Relaxed structures from a DFT study of interstitial Ni at the P core of the 30° Shockley partial in GaP (F-43m)

They can include metastable forms and reference structures, such as a clean host or a free molecule. Learned potentials proposed many of the starting structures, and made any amorphous part.

The defect in the dipole's cell (Ga288NiP288), relaxed in r2SCAN:
577
Lattice="20.6184 -18.908 0.9328 19.5518 18.908 -0.8187 0 0 15.4207" pbc="T T T"
P 12.022 9.058 -0.338
Ga 27.621 9.827 -0.282
P 16.535 5.898 -0.171
Ga 25.44 6.67 -0.199
P 18.74 9.034 -0.156
P 25.411 9.027 -0.204
Ga 14.266 9.831 -0.22
Ga 20.968 9.814 -0.152
P 14.287 12.195 -0.196
P 21.07 2.742 -0.065
Ga 16.601 3.541 -0.107
Ga 23.287 3.529 -0.091
P 23.223 5.887 -0.145
Ga 18.767 6.675 -0.142
P 20.969 12.175 -0.119
Ga 16.529 12.972 -0.126
Ga 23.191 12.957 -0.148
P 23.215 15.318 -0.074
Ga 21.18 0.384 0.045
P 16.589 15.333 -0.042
Ga 18.828 16.133 -0.017
P 12.471 -0.441 0.134
Ga 14.627 0.398 0.051
Ga 25.827 -2.745 0.231
Ga 12.487 -2.807 0.268
P 28.168 -6.664 0.393
Ga 10.312 -6.051 0.437
P 10.334 -3.733 0.43
P 30.426 -3.446 0.389
Ga 30.409 -5.831 0.483
P 8.069 -6.74 0.562
Ga 5.864 -2.777 0.666
Ga 32.694 -2.699 0.826
P 5.92 -0.393 0.781
Ga 3.772 0.427 0.934
P 39.64 -0.407 1.061
Ga 37.437 0.397 1.119
P 32.869 -0.354 1.227
P 4.074 2.775 1.175
Ga 6.34 3.566 1.284
P 6.387 5.925 1.343
Ga 33.164 3.602 1.439
P 33.201 5.952 1.473
Ga 8.646 6.676 1.516
P 9.218 -0.591 1.61
P 30.953 2.886 1.607
Ga 28.759 6.726 1.606
P 28.744 9.072 1.624
Ga 10.897 9.867 1.565
P 11.011 2.706 1.657
Ga 13.233 3.537 1.749
P 13.169 5.899 1.667
P 26.56 5.9 1.72
Ga 15.407 6.682 1.744
P 15.389 9.044 1.72
Ga 24.301 9.809 1.732
P 17.726 2.748 1.844
P 24.405 2.746 1.84
Ga 26.615 3.538 1.775
P 19.885 5.889 1.794
Ga 22.109 6.67 1.783
P 22.08 9.029 1.771
Ga 17.624 9.823 1.77
P 17.637 12.184 1.803
P 24.296 12.167 1.761
Ga 19.868 12.969 1.819
P 28.887 -0.391 1.882
Ga 24.535 0.388 1.937
Ga 19.95 3.531 1.852
P 19.918 15.331 1.899
Ga 22.144 16.13 1.88
P 15.654 -0.4 2.029
P 22.323 -0.403 1.973
Ga 11.312 0.376 1.99
Ga 17.864 0.393 1.99
P 18.008 -16.142 2.123
Ga 20.229 -15.344 2.093
P 20.232 -3.543 2.107
Ga 15.776 -2.759 2.127
Ga 22.456 -2.759 2.111
P 20.295 -12.983 2.167
Ga 15.863 -12.182 2.219
Ga 22.525 -12.193 2.183
P 15.867 -9.826 2.241
P 22.548 -9.831 2.208
Ga 18.087 -9.044 2.202
P 18.066 -6.685 2.185
P 24.776 -6.682 2.226
Ga 20.289 -5.901 2.172
P 13.571 -3.563 2.21
P 26.972 -3.533 2.201
Ga 29.205 -2.708 2.24
Ga 30.94 0.628 2.24
Ga 24.781 -9.042 2.259
Ga 13.612 -5.922 2.255
Ga 27.014 -5.893 2.294
Ga 9.189 -2.884 2.29
P 29.282 -9.854 2.401
Ga 11.418 -9.076 2.361
P 11.404 -6.726 2.382
P 31.534 -6.662 2.446
Ga 6.956 -5.957 2.499
P 6.972 -3.602 2.542
Ga 7.216 0.395 2.61
Ga 33.786 -5.907 2.654
P 33.838 -3.546 2.736
Ga 36.102 -2.776 2.826
P 2.736 -0.408 2.86
Ga 0.537 0.404 2.916
P 36.337 -0.417 3.028
Ga 34.145 0.363 3.125
P 7.508 2.707 3.174
P 34.247 2.754 3.325
Ga 32.097 6.72 3.419
Ga 9.787 3.45 3.5
Ga 29.886 3.695 3.545
P 9.778 5.84 3.472
P 29.858 6.018 3.535
P 12.016 9.047 3.518
Ga 12.017 6.668 3.569
P 25.417 9.036 3.649
Ga 14.259 9.831 3.636
Ga 27.632 9.831 3.568
P 14.361 2.744 3.715
P 27.727 2.756 3.696
P 16.531 5.891 3.686
P 23.229 5.89 3.708
Ga 18.764 6.673 3.715
Ga 25.447 6.679 3.653
P 18.742 9.033 3.699
Ga 20.97 9.817 3.703
P 14.278 12.198 3.661
P 20.98 12.18 3.734
Ga 16.521 12.972 3.733
Ga 23.205 12.967 3.705
Ga 27.801 0.374 3.826
P 21.075 2.745 3.788
Ga 16.596 3.531 3.755
Ga 23.289 3.53 3.762
P 16.574 15.333 3.821
P 23.257 15.333 3.774
Ga 18.813 16.131 3.84
P 19.005 -0.401 3.909
P 25.604 -0.404 3.905
Ga 14.485 0.392 3.927
Ga 21.211 0.388 3.891
P 21.334 -16.137 4.014
Ga 23.573 -15.339 4.034
Ga 19.113 -2.758 4.025
P 12.247 -0.42 4.025
Ga 16.901 -15.348 4.066
P 16.961 -12.983 4.132
P 23.641 -12.977 4.113
Ga 19.182 -12.194 4.102
P 19.197 -9.832 4.128
Ga 21.424 -9.047 4.131
P 21.409 -6.686 4.11
Ga 16.952 -5.906 4.113
Ga 23.64 -5.904 4.138
P 16.9 -3.548 4.052
P 23.586 -3.547 4.063
Ga 12.443 -2.775 4.127
Ga 25.816 -2.754 4.095
Ga 25.881 -12.189 4.19
P 25.914 -9.824 4.199
Ga 14.758 -9.051 4.18
P 14.737 -6.697 4.168
P 28.171 -6.662 4.248
P 30.44 -3.443 4.24
P 12.546 -9.846 4.258
Ga 28.159 -9.039 4.302
Ga 10.264 -5.91 4.298
Ga 30.413 -5.83 4.337
P 10.227 -3.522 4.299
P 8.062 -6.722 4.411
Ga 5.936 -2.791 4.52
P 6.186 -0.423 4.606
Ga 32.73 -2.731 4.669
Ga 31.008 0.625 4.722
Ga 3.941 0.395 4.752
P 39.582 -0.408 4.93
Ga 37.381 0.399 5.001
P 4.091 2.758 5.011
P 33.059 -0.411 5.072
Ga 6.35 3.528 5.092
P 6.396 5.897 5.177
Ga 33.183 3.609 5.275
P 33.207 5.957 5.329
P 30.987 2.87 5.424
Ga 8.644 6.664 5.361
Ga 10.894 9.864 5.418
P 10.95 2.676 5.52
P 13.152 5.878 5.525
Ga 28.754 6.734 5.485
P 28.742 9.078 5.486
Ga 13.197 3.51 5.607
Ga 26.606 3.542 5.611
P 19.886 5.888 5.648
P 26.555 5.903 5.576
Ga 15.394 6.67 5.598
Ga 22.11 6.667 5.635
P 15.382 9.034 5.573
P 22.078 9.025 5.626
Ga 17.62 9.816 5.623
Ga 24.299 9.802 5.587
P 24.289 12.157 5.619
P 29.064 -0.341 5.728
P 17.73 2.748 5.699
P 24.399 2.746 5.696
Ga 19.953 3.53 5.706
P 17.638 12.178 5.654
Ga 19.869 12.967 5.669
P 19.922 15.329 5.743
Ga 22.149 16.133 5.718
P 15.679 -0.405 5.826
P 22.3 -0.405 5.845
Ga 17.881 0.392 5.812
Ga 24.503 0.388 5.818
Ga 20.223 -15.342 5.95
P 17.997 -16.14 5.98
P 20.291 -12.98 6.023
Ga 22.521 -12.19 6.038
P 18.063 -6.684 6.046
Ga 20.285 -5.901 6.031
P 13.576 -3.568 6.035
P 20.227 -3.543 5.968
Ga 15.78 -2.763 5.968
Ga 22.45 -2.76 5.97
Ga 11.194 0.361 6.019
Ga 15.867 -12.178 6.074
P 15.867 -9.823 6.102
P 22.549 -9.827 6.062
Ga 18.087 -9.042 6.06
Ga 24.785 -9.043 6.114
P 24.783 -6.679 6.081
Ga 13.616 -5.927 6.096
Ga 27.023 -5.883 6.148
P 26.994 -3.517 6.053
Ga 29.233 -2.676 6.089
Ga 11.42 -9.084 6.186
P 11.409 -6.737 6.176
P 29.281 -9.863 6.252
P 31.529 -6.664 6.302
Ga 9.166 -2.908 6.342
Ga 6.952 -5.98 6.364
P 6.954 -3.635 6.433
Ga 33.78 -5.907 6.518
P 33.824 -3.544 6.613
Ga 36.085 -2.765 6.691
P 2.768 -0.404 6.654
Ga 0.563 0.402 6.724
Ga 7.101 0.399 6.65
P 36.267 -0.402 6.923
P 9.183 -0.614 6.992
Ga 34.057 0.422 7.046
P 7.463 2.726 7.039
P 34.234 2.786 7.19
P 9.765 5.844 7.328
Ga 32.089 6.726 7.275
Ga 9.755 3.459 7.363
Ga 29.893 3.592 7.381
P 29.873 5.95 7.382
Ga 12.007 6.667 7.423
P 12.013 9.045 7.371
Ga 27.621 9.823 7.427
P 27.709 2.773 7.541
P 16.532 5.896 7.54
Ga 25.44 6.668 7.512
P 25.41 9.025 7.505
Ga 14.258 9.823 7.489
P 14.283 12.189 7.513
Ga 27.879 0.421 7.619
P 14.369 2.743 7.566
P 21.07 2.742 7.647
Ga 16.595 3.54 7.606
Ga 23.287 3.528 7.62
P 23.222 5.886 7.565
Ga 18.764 6.673 7.569
P 18.738 9.031 7.555
Ga 20.965 9.811 7.558
P 20.966 12.17 7.59
Ga 23.187 12.949 7.558
Ga 16.525 12.969 7.583
P 23.21 15.307 7.627
P 25.665 -0.392 7.731
P 16.587 15.33 7.665
Ga 18.827 16.131 7.687
P 12.485 -0.441 7.834
P 18.965 -0.399 7.775
Ga 14.636 0.398 7.758
Ga 21.179 0.384 7.757
P 21.339 -16.14 7.859
Ga 16.9 -15.344 7.926
Ga 23.578 -15.347 7.874
P 16.882 -3.543 7.912
P 23.595 -3.54 7.914
Ga 19.099 -2.756 7.883
Ga 25.826 -2.745 7.942
P 16.959 -12.98 7.989
P 23.643 -12.984 7.958
Ga 19.181 -12.193 7.958
Ga 25.889 -12.216 8.032
P 19.2 -9.831 7.983
P 25.916 -9.843 8.049
Ga 14.746 -9.048 8.037
Ga 21.425 -9.042 7.984
P 14.721 -6.69 8.028
P 21.413 -6.683 7.963
Ga 16.94 -5.902 7.971
Ga 23.644 -5.899 7.989
Ga 12.492 -2.809 7.978
P 12.526 -9.825 8.117
P 28.167 -6.671 8.103
Ga 10.318 -6.069 8.147
P 10.347 -3.757 8.143
P 30.425 -3.449 8.1
Ga 28.158 -9.05 8.154
Ga 30.407 -5.835 8.194
P 8.071 -6.746 8.267
Ga 5.862 -2.804 8.372
Ga 32.693 -2.701 8.537
P 5.92 -0.433 8.486
Ga 3.777 0.416 8.641
P 39.639 -0.409 8.765
Ga 37.436 0.396 8.825
P 32.869 -0.355 8.938
P 4.056 2.764 8.872
Ga 6.326 3.512 8.973
P 6.387 5.885 9.042
P 9.263 -0.635 9.239
Ga 33.165 3.603 9.15
P 33.2 5.952 9.184
Ga 8.637 6.656 9.223
P 30.953 2.886 9.317
Ga 28.759 6.727 9.317
P 28.743 9.073 9.336
Ga 10.893 9.858 9.274
P 10.967 2.697 9.36
P 13.158 5.89 9.375
P 26.56 5.9 9.431
P 15.382 9.037 9.43
Ga 24.299 9.805 9.442
Ga 13.201 3.529 9.455
Ga 26.615 3.538 9.486
P 19.883 5.887 9.504
Ga 15.398 6.675 9.453
Ga 22.108 6.667 9.493
P 22.078 9.025 9.481
Ga 17.618 9.816 9.48
P 17.631 12.178 9.512
P 24.292 12.162 9.469
Ga 19.861 12.96 9.527
P 28.887 -0.391 9.592
Ga 24.535 0.388 9.648
P 17.723 2.747 9.555
P 24.406 2.746 9.55
Ga 19.947 3.529 9.562
P 19.905 15.321 9.606
Ga 22.13 16.108 9.579
P 15.649 -0.399 9.743
P 22.322 -0.403 9.685
Ga 11.319 0.373 9.687
Ga 17.86 0.392 9.703
P 18.007 -16.143 9.829
Ga 20.228 -15.345 9.799
P 20.231 -3.543 9.818
Ga 15.774 -2.758 9.84
Ga 22.455 -2.759 9.822
P 20.293 -12.983 9.874
Ga 15.863 -12.182 9.931
Ga 22.521 -12.189 9.883
P 22.546 -9.828 9.913
Ga 18.086 -9.044 9.913
P 18.065 -6.685 9.896
P 24.776 -6.685 9.932
Ga 20.288 -5.901 9.883
P 13.568 -3.56 9.926
P 26.972 -3.534 9.91
P 15.866 -9.826 9.953
Ga 24.782 -9.046 9.958
Ga 13.609 -5.92 9.968
Ga 27.013 -5.894 10.002
Ga 9.189 -2.901 9.994
Ga 29.205 -2.708 9.95
Ga 30.941 0.627 9.95
P 29.278 -9.869 10.109
Ga 11.418 -9.076 10.076
P 11.402 -6.726 10.101
P 31.532 -6.668 10.156
Ga 6.956 -5.972 10.206
P 6.97 -3.623 10.248
Ga 7.304 0.315 10.242
Ga 33.784 -5.912 10.364
P 33.837 -3.549 10.445
Ga 36.102 -2.778 10.535
P 2.722 -0.434 10.554
Ga 0.53 0.402 10.62
P 36.338 -0.419 10.737
Ga 34.146 0.363 10.834
P 7.458 2.621 10.887
P 34.249 2.754 11.035
Ga 32.097 6.721 11.132
Ga 9.747 3.413 11.232
P 9.765 5.817 11.183
P 29.858 6.018 11.246
P 12.011 9.038 11.228
Ga 29.886 3.695 11.256
Ga 12.006 6.655 11.279
Ga 14.255 9.825 11.346
Ga 27.632 9.832 11.281
P 14.348 2.742 11.419
P 27.727 2.756 11.406
P 16.526 5.888 11.395
P 23.229 5.889 11.418
Ga 18.76 6.668 11.424
Ga 25.447 6.679 11.364
P 18.737 9.028 11.409
P 25.416 9.037 11.36
Ga 20.965 9.81 11.413
P 14.275 12.193 11.371
P 20.971 12.17 11.444
Ga 16.518 12.969 11.443
Ga 23.195 12.95 11.415
Ga 27.802 0.374 11.536
P 21.074 2.744 11.498
Ga 16.587 3.528 11.462
Ga 23.289 3.53 11.472
P 16.572 15.331 11.532
P 23.223 15.315 11.486
Ga 18.81 16.129 11.549
P 19.003 -0.401 11.622
P 25.605 -0.404 11.615
Ga 14.469 0.391 11.641
Ga 21.209 0.387 11.603
P 21.329 -16.138 11.718
Ga 23.565 -15.333 11.726
Ga 19.112 -2.759 11.736
P 12.224 -0.415 11.743
Ga 16.904 -15.349 11.776
P 16.962 -12.984 11.842
P 23.63 -12.972 11.813
Ga 19.183 -12.195 11.811
P 19.198 -9.833 11.838
Ga 21.425 -9.047 11.839
P 21.409 -6.687 11.82
Ga 16.951 -5.906 11.824
Ga 23.64 -5.906 11.845
P 16.898 -3.548 11.764
P 23.586 -3.548 11.772
Ga 12.433 -2.769 11.839
Ga 25.816 -2.754 11.804
Ga 25.866 -12.187 11.861
P 25.913 -9.823 11.9
Ga 14.758 -9.05 11.891
P 14.736 -6.696 11.88
P 30.44 -3.443 11.949
P 12.545 -9.844 11.972
Ga 28.161 -9.04 12.006
P 28.171 -6.663 11.956
Ga 10.257 -5.898 12.015
Ga 30.413 -5.83 12.045
P 10.214 -3.506 12.021
P 8.059 -6.722 12.126
Ga 5.898 -2.848 12.223
P 6.434 -0.543 12.244
Ni 5.856 1.537 12.309
Ga 32.731 -2.731 12.379
Ga 31.01 0.624 12.432
Ga 3.849 0.357 12.466
P 39.581 -0.409 12.639
Ga 37.38 0.399 12.71
P 4.048 2.788 12.717
P 33.06 -0.412 12.782
Ga 6.392 3.696 12.944
P 6.4 5.995 12.885
Ga 33.186 3.608 12.985
P 33.208 5.956 13.04
P 30.989 2.87 13.134
Ga 8.676 6.691 13.072
Ga 10.902 9.874 13.128
P 10.947 2.676 13.242
P 13.151 5.877 13.236
Ga 28.754 6.736 13.197
P 28.741 9.079 13.199
Ga 13.197 3.508 13.316
Ga 26.606 3.542 13.322
P 26.555 5.904 13.287
Ga 15.394 6.669 13.307
Ga 22.11 6.667 13.346
P 15.382 9.033 13.283
P 22.077 9.025 13.337
Ga 17.619 9.814 13.334
Ga 24.298 9.803 13.299
P 24.287 12.158 13.331
P 29.065 -0.34 13.438
P 17.728 2.747 13.405
P 24.399 2.746 13.406
Ga 19.952 3.529 13.415
P 19.885 5.887 13.357
P 17.635 12.175 13.365
Ga 19.865 12.962 13.38
Ga 22.136 16.119 13.44
P 15.669 -0.404 13.538
Ga 17.874 0.392 13.522
Ga 24.503 0.387 13.528
P 19.913 15.324 13.456
P 22.3 -0.405 13.555
P 18 -16.141 13.691
Ga 20.227 -15.344 13.66
P 20.292 -12.982 13.733
Ga 22.522 -12.189 13.748
Ga 20.287 -5.902 13.741
P 13.571 -3.565 13.746
P 20.228 -3.544 13.678
Ga 15.776 -2.762 13.679
Ga 22.451 -2.761 13.68
Ga 15.869 -12.179 13.785
P 15.869 -9.824 13.812
P 22.549 -9.827 13.772
Ga 18.088 -9.043 13.771
Ga 24.784 -9.041 13.818
P 18.064 -6.685 13.756
P 24.784 -6.678 13.788
Ga 13.614 -5.923 13.807
P 26.995 -3.517 13.763
Ga 29.234 -2.676 13.798
Ga 11.167 0.363 13.755
Ga 11.418 -9.077 13.898
P 11.405 -6.728 13.89
Ga 27.024 -5.882 13.856
P 29.288 -9.845 13.962
P 31.533 -6.657 14.012
Ga 6.95 -5.978 14.081
P 6.94 -3.631 14.15
Ga 9.138 -2.861 14.062
Ga 33.784 -5.904 14.229
P 33.827 -3.542 14.324
Ga 36.087 -2.764 14.403
P 2.753 -0.418 14.381
Ga 0.552 0.405 14.437
Ga 7.081 0.49 14.356
P 36.27 -0.401 14.634
P 9.137 -0.571 14.766
Ga 34.059 0.421 14.757
P 7.527 2.803 14.82
P 34.237 2.786 14.901
P 9.784 5.873 15.045
Ga 32.089 6.726 14.984
Ga 9.81 3.495 15.107
Ga 29.893 3.591 15.091
P 29.874 5.949 15.092
Ga 12.025 6.684 15.137
Ga 27.879 0.42 15.329
P 14.377 2.744 15.273
P 27.709 2.773 15.251
P 25.665 -0.393 15.441
P 18.965 -0.399 15.483
P 21.339 -16.139 15.575
Ga 16.903 -15.345 15.637
Ga 23.582 -15.349 15.606
P 16.883 -3.543 15.62
P 23.595 -3.541 15.625
Ga 19.1 -2.757 15.592
P 16.962 -12.981 15.7
P 23.642 -12.982 15.672
Ga 19.184 -12.194 15.669
P 19.202 -9.832 15.694
Ga 14.747 -9.049 15.746
Ga 21.428 -9.045 15.697
P 14.722 -6.69 15.736
P 21.415 -6.685 15.675
Ga 16.941 -5.903 15.68
Ga 23.646 -5.9 15.7
Ga 25.875 -12.183 15.764
P 12.527 -9.826 15.825
P 25.914 -9.821 15.763
Ga 28.161 -9.041 15.867
